Relaxed structures: RbNaMgO2

Biaxial strain was applied to RbNaMgO2 in the (001) plane. Positive strain is tensile. Indices refer to the conventional cell of the ordered crystal (C2/c). The atoms and the rest of the lattice relaxed, so that the only stress is the imposed one.

RbNaMgO2 (C2/c), relaxed in r2SCAN (our DFT code):
{"group": "C2/c", "cell": {"a": 6.738, "b": 10.091, "c": 5.498, "beta": 122.22}, "sites": [["Mg", "4e", 0, 0.4937, 0.25], ["Na", "4e", 0, 0.2303, 0.75], ["O", "8f", 0.1715, 0.3946, 0.1068], ["Rb", "4e", 0, 0.1262, 0.25]]}

RbNaMgO2 (C2/c), relaxed in PBEsol+D3(BJ) (Quantum ESPRESSO):
{"group": "C2/c", "cell": {"a": 6.745, "b": 9.886, "c": 5.468, "beta": 123.43}, "sites": [["Mg", "4e", 0, 0.4937, 0.75], ["Na", "4e", 0, 0.2291, 0.25], ["O", "8f", 0.1742, 0.3936, 0.6145], ["Rb", "4e", 0, 0.1272, 0.75]]}

RbNaMgO2 (C2/c), relaxed in TM (VASP):
{"group": "C2/c", "cell": {"a": 6.65, "b": 10.17, "c": 5.479, "beta": 121.48}, "sites": [["Mg", "4e", 0, 0.4927, 0.25], ["Na", "4e", 0, 0.235, 0.75], ["O", "8f", 0.1736, 0.3952, 0.1043], ["Rb", "4e", 0, 0.1244, 0.25]]}

RbNaMgO2 (C2/c), relaxed in B3LYP (VASP):
{"group": "C2/c", "cell": {"a": 6.851, "b": 10.162, "c": 5.554, "beta": 122.64}, "sites": [["Mg", "4e", 0, 0.4938, 0.25], ["Na", "4e", 0, 0.23, 0.75], ["O", "8f", 0.1703, 0.3954, 0.108], ["Rb", "4e", 0, 0.1258, 0.25]]}

RbNaMgO2 (C2/c), relaxed in AM05 (SIESTA):
{"group": "C2/c", "cell": {"a": 6.876, "b": 10.159, "c": 5.585, "beta": 123.0}, "sites": [["Mg", "4e", 0, 0.4926, 0.75], ["Na", "4e", 0, 0.2307, 0.25], ["O", "8f", 0.1738, 0.3951, 0.6109], ["Rb", "4e", 0, 0.1233, 0.75]]}

RbNaMgO2 (C2/c), -1.5% biaxial strain in the (001) plane, relaxed in r2SCAN (our DFT code):
{"group": "C2/c", "cell": {"a": 6.639, "b": 9.938, "c": 5.5, "beta": 121.15}, "sites": [["Mg", "4e", 0, 0.4935, 0.25], ["Na", "4e", 0, 0.2297, 0.75], ["O", "8f", 0.1714, 0.3941, 0.103], ["Rb", "4e", 0, 0.1268, 0.25]]}

RbNaMgO2 (C2/c), -1.5% biaxial strain in the (001) plane, relaxed in PBEsol (our DFT code):
{"group": "C2/c", "cell": {"a": 6.709, "b": 9.9, "c": 5.527, "beta": 122.07}, "sites": [["Mg", "4e", 0, 0.4932, 0.75], ["Na", "4e", 0, 0.2294, 0.25], ["O", "8f", 0.1732, 0.3942, 0.6078], ["Rb", "4e", 0, 0.1255, 0.75]]}

RbNaMgO2 (C2/c), -1.5% biaxial strain in the (001) plane, relaxed in r2SCAN+D3(BJ) (our DFT code):
{"group": "C2/c", "cell": {"a": 6.597, "b": 9.868, "c": 5.47, "beta": 121.21}, "sites": [["Mg", "4e", 0, 0.4936, 0.25], ["Na", "4e", 0, 0.2295, 0.75], ["O", "8f", 0.172, 0.3936, 0.1038], ["Rb", "4e", 0, 0.1276, 0.25]]}

RbNaMgO2 (C2/c), -1.5% biaxial strain in the (001) plane, relaxed in B3LYP (VASP):
{"group": "C2/c", "cell": {"a": 6.748, "b": 10.011, "c": 5.557, "beta": 121.62}, "sites": [["Mg", "4e", 0, 0.4936, 0.75], ["Na", "4e", 0, 0.2292, 0.25], ["O", "8f", 0.1703, 0.3948, 0.6044], ["Rb", "4e", 0, 0.1266, 0.75]]}

RbNaMgO2 (C2/c), -1.5% biaxial strain in the (001) plane, relaxed in HSE06 (VASP):
{"group": "C2/c", "cell": {"a": 6.684, "b": 9.969, "c": 5.517, "beta": 121.47}, "sites": [["Mg", "4e", 0, 0.4934, 0.75], ["Na", "4e", 0, 0.2299, 0.25], ["O", "8f", 0.1714, 0.3948, 0.6044], ["Rb", "4e", 0, 0.1257, 0.75]]}

RbNaMgO2 (C2/c), -1.5% biaxial strain in the (001) plane, relaxed in AM05 (SIESTA):
{"group": "C2/c", "cell": {"a": 6.769, "b": 10.011, "c": 5.58, "beta": 121.86}, "sites": [["Mg", "4e", 0, 0.492, 0.25], ["Na", "4e", 0, 0.2305, 0.75], ["O", "8f", 0.1743, 0.3949, 0.107], ["Rb", "4e", 0, 0.123, 0.25]]}

RbNaMgO2 (C2/c), +1.5% biaxial strain in the (001) plane, relaxed in r2SCAN (our DFT code):
{"group": "C2/c", "cell": {"a": 6.841, "b": 10.241, "c": 5.498, "beta": 123.15}, "sites": [["Mg", "4e", 0, 0.4938, 0.75], ["Na", "4e", 0, 0.231, 0.25], ["O", "8f", 0.1714, 0.3953, 0.6099], ["Rb", "4e", 0, 0.1253, 0.75]]}

RbNaMgO2 (C2/c), +1.5% biaxial strain in the (001) plane, relaxed in PBEsol (our DFT code):
{"group": "C2/c", "cell": {"a": 6.913, "b": 10.201, "c": 5.524, "beta": 123.98}, "sites": [["Mg", "4e", 0, 0.4934, 0.75], ["Na", "4e", 0, 0.2308, 0.25], ["O", "8f", 0.1734, 0.3955, 0.6145], ["Rb", "4e", 0, 0.1236, 0.75]]}

RbNaMgO2 (C2/c), +1.5% biaxial strain in the (001) plane, relaxed in r2SCAN+D3(BJ) (our DFT code):
{"group": "C2/c", "cell": {"a": 6.798, "b": 10.168, "c": 5.472, "beta": 123.25}, "sites": [["Mg", "4e", 0, 0.4939, 0.25], ["Na", "4e", 0, 0.2305, 0.75], ["O", "8f", 0.1718, 0.3946, 0.1108], ["Rb", "4e", 0, 0.1266, 0.25]]}

RbNaMgO2 (C2/c), +1.5% biaxial strain in the (001) plane, relaxed in TM (VASP):
{"group": "C2/c", "cell": {"a": 6.803, "b": 10.261, "c": 5.485, "beta": 122.89}, "sites": [["Mg", "4e", 0, 0.493, 0.75], ["Na", "4e", 0, 0.2346, 0.25], ["O", "8f", 0.1731, 0.3954, 0.6097], ["Rb", "4e", 0, 0.1245, 0.75]]}

RbNaMgO2 (C2/c), +1.5% biaxial strain in the (001) plane, relaxed in B3LYP (VASP):
{"group": "C2/c", "cell": {"a": 6.953, "b": 10.316, "c": 5.552, "beta": 123.5}, "sites": [["Mg", "4e", 0, 0.4938, 0.75], ["Na", "4e", 0, 0.2312, 0.25], ["O", "8f", 0.1702, 0.3961, 0.6108], ["Rb", "4e", 0, 0.1246, 0.75]]}

RbNaMgO2 (C2/c), +1.5% biaxial strain in the (001) plane, relaxed in HSE06 (VASP):
{"group": "C2/c", "cell": {"a": 6.887, "b": 10.272, "c": 5.512, "beta": 123.41}, "sites": [["Mg", "4e", 0, 0.4936, 0.25], ["Na", "4e", 0, 0.2316, 0.75], ["O", "8f", 0.1715, 0.3961, 0.1111], ["Rb", "4e", 0, 0.1236, 0.25]]}

RbNaMgO2 (C2/c), +1.5% biaxial strain in the (001) plane, relaxed in AM05 (SIESTA):
{"group": "C2/c", "cell": {"a": 6.975, "b": 10.316, "c": 5.582, "beta": 123.77}, "sites": [["Mg", "4e", 0, 0.4925, 0.25], ["Na", "4e", 0, 0.2319, 0.75], ["O", "8f", 0.1743, 0.3961, 0.1137], ["Rb", "4e", 0, 0.121, 0.25]]}

RbNaMgO2 (C2/c), +3% biaxial strain in the (001) plane, relaxed in r2SCAN (our DFT code):
{"group": "C2/c", "cell": {"a": 6.942, "b": 10.392, "c": 5.499, "beta": 123.94}, "sites": [["Mg", "4e", 0, 0.4937, 0.25], ["Na", "4e", 0, 0.2322, 0.75], ["O", "8f", 0.1712, 0.396, 0.1123], ["Rb", "4e", 0, 0.124, 0.25]]}

RbNaMgO2 (C2/c), +3% biaxial strain in the (001) plane, relaxed in PBEsol (our DFT code):
{"group": "C2/c", "cell": {"a": 7.015, "b": 10.352, "c": 5.524, "beta": 124.7}, "sites": [["Mg", "4e", 0, 0.4932, 0.75], ["Na", "4e", 0, 0.232, 0.25], ["O", "8f", 0.1734, 0.3964, 0.6168], ["Rb", "4e", 0, 0.1217, 0.75]]}

RbNaMgO2 (C2/c), +3% biaxial strain in the (001) plane, relaxed in PBEsol+D3(BJ) (Quantum ESPRESSO):
{"group": "C2/c", "cell": {"a": 6.948, "b": 10.182, "c": 5.475, "beta": 125.1}, "sites": [["Mg", "4e", 0, 0.4937, 0.25], ["Na", "4e", 0, 0.2301, 0.75], ["O", "8f", 0.1738, 0.3948, 0.1194], ["Rb", "4e", 0, 0.1259, 0.25]]}

RbNaMgO2 (C2/c), +3% biaxial strain in the (001) plane, relaxed in r2SCAN+D3(BJ) (our DFT code):
{"group": "C2/c", "cell": {"a": 6.898, "b": 10.319, "c": 5.475, "beta": 124.05}, "sites": [["Mg", "4e", 0, 0.4939, 0.75], ["Na", "4e", 0, 0.2314, 0.25], ["O", "8f", 0.1715, 0.3953, 0.6132], ["Rb", "4e", 0, 0.1257, 0.75]]}

RbNaMgO2 (C2/c), +3% biaxial strain in the (001) plane, relaxed in TM (VASP):
{"group": "C2/c", "cell": {"a": 6.904, "b": 10.413, "c": 5.504, "beta": 123.68}, "sites": [["Mg", "4e", 0, 0.4938, 0.75], ["Na", "4e", 0, 0.2323, 0.25], ["O", "8f", 0.1717, 0.3958, 0.6116], ["Rb", "4e", 0, 0.1244, 0.75]]}

RbNaMgO2 (C2/c), +3% biaxial strain in the (001) plane, relaxed in B3LYP (VASP):
{"group": "C2/c", "cell": {"a": 7.056, "b": 10.468, "c": 5.551, "beta": 124.23}, "sites": [["Mg", "4e", 0, 0.4937, 0.25], ["Na", "4e", 0, 0.2328, 0.75], ["O", "8f", 0.17, 0.3969, 0.1129], ["Rb", "4e", 0, 0.123, 0.25]]}

RbNaMgO2 (C2/c), +3% biaxial strain in the (001) plane, relaxed in HSE06 (VASP):
{"group": "C2/c", "cell": {"a": 6.989, "b": 10.424, "c": 5.511, "beta": 124.15}, "sites": [["Mg", "4e", 0, 0.4936, 0.75], ["Na", "4e", 0, 0.233, 0.25], ["O", "8f", 0.1713, 0.3969, 0.6134], ["Rb", "4e", 0, 0.1218, 0.75]]}

RbNaMgO2 (C2/c), +3% biaxial strain in the (001) plane, relaxed in AM05 (SIESTA):
{"group": "C2/c", "cell": {"a": 7.078, "b": 10.468, "c": 5.583, "beta": 124.55}, "sites": [["Mg", "4e", 0, 0.4925, 0.25], ["Na", "4e", 0, 0.233, 0.75], ["O", "8f", 0.1744, 0.3969, 0.1162], ["Rb", "4e", 0, 0.1193, 0.25]]}

RbNaMgO2 (C2/c), +3% biaxial strain in the (001) plane, other dimensions held, relaxed in r2SCAN (our DFT code):
{"group": "C2/c", "cell": {"a": 6.942, "b": 10.392, "c": 5.547, "beta": 123.03}, "sites": [["Mg", "4e", 0, 0.4933, 0.25], ["Na", "4e", 0, 0.2323, 0.75], ["O", "8f", 0.1708, 0.3968, 0.1087], ["Rb", "4e", 0, 0.122, 0.25]]}

RbNaMgO2 (C2/c), +3% biaxial strain in the (001) plane, other dimensions held, relaxed in PBEsol (our DFT code):
{"group": "C2/c", "cell": {"a": 7.015, "b": 10.352, "c": 5.575, "beta": 123.89}, "sites": [["Mg", "4e", 0, 0.4928, 0.25], ["Na", "4e", 0, 0.2322, 0.75], ["O", "8f", 0.1731, 0.3973, 0.1134], ["Rb", "4e", 0, 0.1196, 0.25]]}

RbNaMgO2 (C2/c), +3% biaxial strain in the (001) plane, other dimensions held, relaxed in r2SCAN+D3(BJ) (our DFT code):
{"group": "C2/c", "cell": {"a": 6.898, "b": 10.319, "c": 5.519, "beta": 123.1}, "sites": [["Mg", "4e", 0, 0.4935, 0.25], ["Na", "4e", 0, 0.2316, 0.75], ["O", "8f", 0.1712, 0.396, 0.1095], ["Rb", "4e", 0, 0.1237, 0.25]]}

RbNaMgO2 (C2/c), +3% biaxial strain in the (001) plane, other dimensions held, relaxed in TM (VASP):
{"group": "C2/c", "cell": {"a": 6.904, "b": 10.413, "c": 5.549, "beta": 122.77}, "sites": [["Mg", "4e", 0, 0.4934, 0.75], ["Na", "4e", 0, 0.2322, 0.25], ["O", "8f", 0.1712, 0.3965, 0.608], ["Rb", "4e", 0, 0.1227, 0.75]]}

RbNaMgO2 (C2/c), +3% biaxial strain in the (001) plane, other dimensions held, relaxed in B3LYP (VASP):
{"group": "C2/c", "cell": {"a": 7.056, "b": 10.468, "c": 5.604, "beta": 123.41}, "sites": [["Mg", "4e", 0, 0.4934, 0.25], ["Na", "4e", 0, 0.2328, 0.75], ["O", "8f", 0.1693, 0.3976, 0.1094], ["Rb", "4e", 0, 0.1213, 0.25]]}

RbNaMgO2 (C2/c), +3% biaxial strain in the (001) plane, other dimensions held, relaxed in HSE06 (VASP):
{"group": "C2/c", "cell": {"a": 6.989, "b": 10.424, "c": 5.563, "beta": 123.3}, "sites": [["Mg", "4e", 0, 0.4932, 0.25], ["Na", "4e", 0, 0.2331, 0.75], ["O", "8f", 0.1707, 0.3977, 0.1098], ["Rb", "4e", 0, 0.12, 0.25]]}

RbNaMgO2 (C2/c), +3% biaxial strain in the (001) plane, other dimensions held, relaxed in AM05 (SIESTA):
{"group": "C2/c", "cell": {"a": 7.078, "b": 10.468, "c": 5.633, "beta": 123.72}, "sites": [["Mg", "4e", 0, 0.492, 0.75], ["Na", "4e", 0, 0.2332, 0.25], ["O", "8f", 0.1741, 0.3978, 0.6126], ["Rb", "4e", 0, 0.117, 0.75]]}
